Relaxed point defects in Zr5C3N2 (R-3m)

Each is one defect in a periodic cell, named by the atoms that it adds and removes. Nearby atoms may have rearranged, and its site needn't be the most stable one. Unless it was free, the lattice is the bulk crystal's, which may come from another functional.

One interstitial N atom (C21N15Zr35), relaxed in r2SCAN with the lattice free:
71
Lattice="8.2836 2.8695 0 9.9403 11.4781 0 -16.5671 -19.1302 13.4894" pbc="T T T"
C 9.933 9.569 1.312
C 1.658 0.968 1.365
C 4.951 0.964 1.365
C 3.308 3.819 1.365
C 6.61 3.841 1.37
C 8.271 6.686 1.37
C 13.26 9.572 1.37
Zr 3.306 1.917 2.649
N -0.008 -1.909 2.729
Zr 1.764 -0.884 2.662
Zr 6.503 1.982 2.662
Zr 4.953 4.811 2.676
Zr 8.259 4.766 2.676
Zr 9.934 7.523 2.662
Zr 6.645 7.652 2.676
N 3.302 0.011 4.035
N 4.958 2.867 4.035
N 9.94 5.743 4.035
N -1.832 -2.957 4.134
N 1.812 -2.965 4.134
N 8.28 3.064 4.134
N 6.619 5.743 4.05
Zr -0.008 -1.909 5.314
Zr -1.678 -4.763 5.419
Zr 1.661 -4.771 5.414
Zr 3.299 -1.928 5.419
Zr 4.963 0.947 5.414
Zr 1.637 0.967 5.414
Zr 6.639 3.834 5.419
C -0.008 -3.806 6.716
C 1.635 -0.961 6.716
C 3.306 1.917 6.75
C 6.633 1.909 6.716
C -4.971 -6.696 6.753
C -1.664 -6.683 6.753
C 4.955 -0.956 6.753
Zr -1.656 -2.858 8.045
Zr 1.638 -2.862 8.045
Zr -0.005 -0.007 8.045
Zr -4.975 -8.605 8.062
Zr -3.321 -5.735 8.067
Zr -0.009 -5.732 8.062
Zr 3.304 0.002 8.062
N -8.29 -10.516 9.411
N -4.98 -10.517 9.411
N -3.326 -7.649 9.415
N -1.661 -4.782 9.415
N 1.65 -4.78 9.411
N -0.008 -1.909 9.419
N 3.307 -1.904 9.415
Zr -8.296 -12.432 10.785
Zr -4.982 -12.432 10.789
Zr -6.635 -9.561 10.793
Zr -3.317 -9.564 10.785
Zr -4.975 -6.695 10.789
Zr -1.663 -6.687 10.789
Zr -0.007 -3.817 10.785
C -11.606 -14.343 12.069
C -8.292 -14.345 12.069
C -6.633 -11.474 12.073
C -4.978 -8.604 12.073
C -1.663 -8.604 12.069
C -3.321 -5.735 12.066
C -0.008 -5.736 12.073
Zr -11.615 -16.248 13.454
Zr -9.948 -13.387 13.472
Zr -6.637 -13.4 13.454
Zr -8.307 -10.524 13.451
Zr -4.964 -10.528 13.451
Zr -3.308 -7.644 13.454
Zr 1.651 -4.762 13.451
